Relaxed structures: GaAs0.5625Sb0.4375/In0.375Al0.625As on In0.375Al0.625As(001)

Each layer is strained to the substrate's lattice, and an alloy is one quasirandom cell.

Bulk GaAs0.5625Sb0.4375, strained in its (001) plane (9 As, 16 Ga and 7 Sb atoms), relaxed in r2SCAN+rVV10:
32
Lattice="8.235 0 0 0 8.235 0 0 0 11.7462" pbc="T T T"
Ga 0.107 0.107 0.732
Ga 3.997 0 0.844
Ga 0.025 4.023 0.812
Ga 4.108 4.112 0.917
Sb 6.204 0.015 2.245
As 2.015 0.032 2.26
As 2.031 4.089 2.254
As 6.215 4.077 2.261
Ga 1.966 6.172 3.582
Ga 2.049 2.068 3.673
Ga 6.292 6.077 3.697
Ga 6.179 2.13 3.782
As 0.042 2.075 5.111
As 4.068 2.079 5.108
As 0.058 6.158 5.112
Sb 4.084 6.163 5.118
Ga 0.081 0.006 6.482
Ga 0.1 4.112 6.506
Ga 4.017 0.114 6.577
Ga 4.005 4.009 6.605
As 2.019 0.036 8.012
Sb 6.198 0.042 8.025
As 2.02 4.084 8.019
Sb 6.201 4.082 8.031
Ga 2.05 6.165 9.355
Ga 1.968 2.075 9.466
Ga 6.168 6.182 9.543
Ga 6.298 2.059 9.66
As 0.069 2.082 11.042
Sb 4.081 2.072 11.041
Sb 0.047 6.166 11.028
Sb 4.057 6.158 11.037

A superlattice of the two layers (15 Al, 39 As, 24 Ga, 9 In and 9 Sb atoms), relaxed in r2SCAN:
96
Lattice="8.235 0 0 0 8.235 0 0 0 35.0684" pbc="T T T"
Ga 0.074 8.218 0.696
Ga 4.034 8.185 0.745
Ga 8.233 4.128 0.79
Ga 4.12 4.159 0.851
As 2.037 4.128 2.192
As 6.2 4.12 2.24
As 2.035 8.223 2.171
Sb 6.192 8.211 2.224
Ga 2.05 2.061 3.581
Ga 1.99 6.175 3.559
Ga 6.18 2.133 3.718
Ga 6.28 6.076 3.71
As 0.049 2.073 5.051
As 4.063 2.077 5.054
As 0.07 6.16 5.085
Sb 4.081 6.163 5.126
Ga 0.085 0.01 6.45
Ga 0.103 4.106 6.471
Ga 4.019 0.125 6.556
Ga 4.005 3.996 6.583
As 2.018 0.038 7.987
Sb 6.205 0.043 8.008
As 2.018 4.077 7.998
Sb 6.205 4.076 8.016
Ga 2.051 6.165 9.336
Ga 1.964 2.069 9.444
Ga 6.173 6.181 9.539
Ga 6.3 2.054 9.653
As 0.076 2.076 11.031
Sb 4.073 2.06 11.024
Sb 0.057 6.167 11.033
Sb 4.052 6.165 11.034
Ga 0.116 0.117 12.489
Ga 3.99 0.006 12.606
Ga 0.037 4.008 12.558
Ga 4.098 4.1 12.642
Sb 6.21 0.037 13.993
As 2.044 4.07 14.015
As 6.202 4.056 13.972
As 2.011 0.045 14.05
Ga 1.965 6.157 15.34
Ga 6.284 6.06 15.379
Ga 2.064 2.08 15.506
Ga 6.165 2.149 15.55
As 0.017 6.065 16.817
Sb 4.114 6.167 16.832
As 0.008 2.161 16.905
As 4.105 2.078 16.969
Al 0.018 4.147 18.344
In 8.228 8.2 18.349
Al 4.121 0.056 18.391
Al 4.099 4.072 18.408
As 6.188 4.212 19.731
As 2.045 4.209 19.764
As 2.158 8.147 19.848
As 6.074 8.151 19.856
In 2.077 2.087 21.305
In 6.158 2.101 21.296
Al 2.091 6.149 21.284
Al 6.142 6.142 21.275
As 8.232 6.174 22.616
As 4.119 6.062 22.731
As 8.233 2.055 22.835
As 4.12 2.164 22.913
In -0.001 4.17 24.325
Al 4.117 4.153 24.31
In 4.118 8.191 24.309
In 8.232 8.176 24.325
As 2.172 4.137 25.815
As 6.062 4.137 25.814
As 2.063 8.227 25.929
As 6.17 8.228 25.929
Al 2.092 2.096 27.238
Al 6.141 2.095 27.236
Al 2.093 6.15 27.235
Al 6.14 6.152 27.232
As 8.232 6.063 28.526
As 8.232 2.173 28.573
As 4.119 6.18 28.648
As 4.119 2.061 28.696
Al 8.226 4.149 30.044
In 0.002 8.209 30.033
Al 4.124 4.153 30.054
Al 4.116 8.205 30.069
As 2.057 4.226 31.404
As 6.175 4.219 31.442
As 2.153 8.139 31.533
As 6.083 8.135 31.528
In 2.091 2.11 32.942
In 6.145 2.08 32.969
Al 2.069 6.135 32.959
Al 6.163 6.155 32.98
As 4.104 6.134 34.393
As 0.01 6.15 34.362
As 0.013 2.08 34.495
As 4.105 2.087 34.584
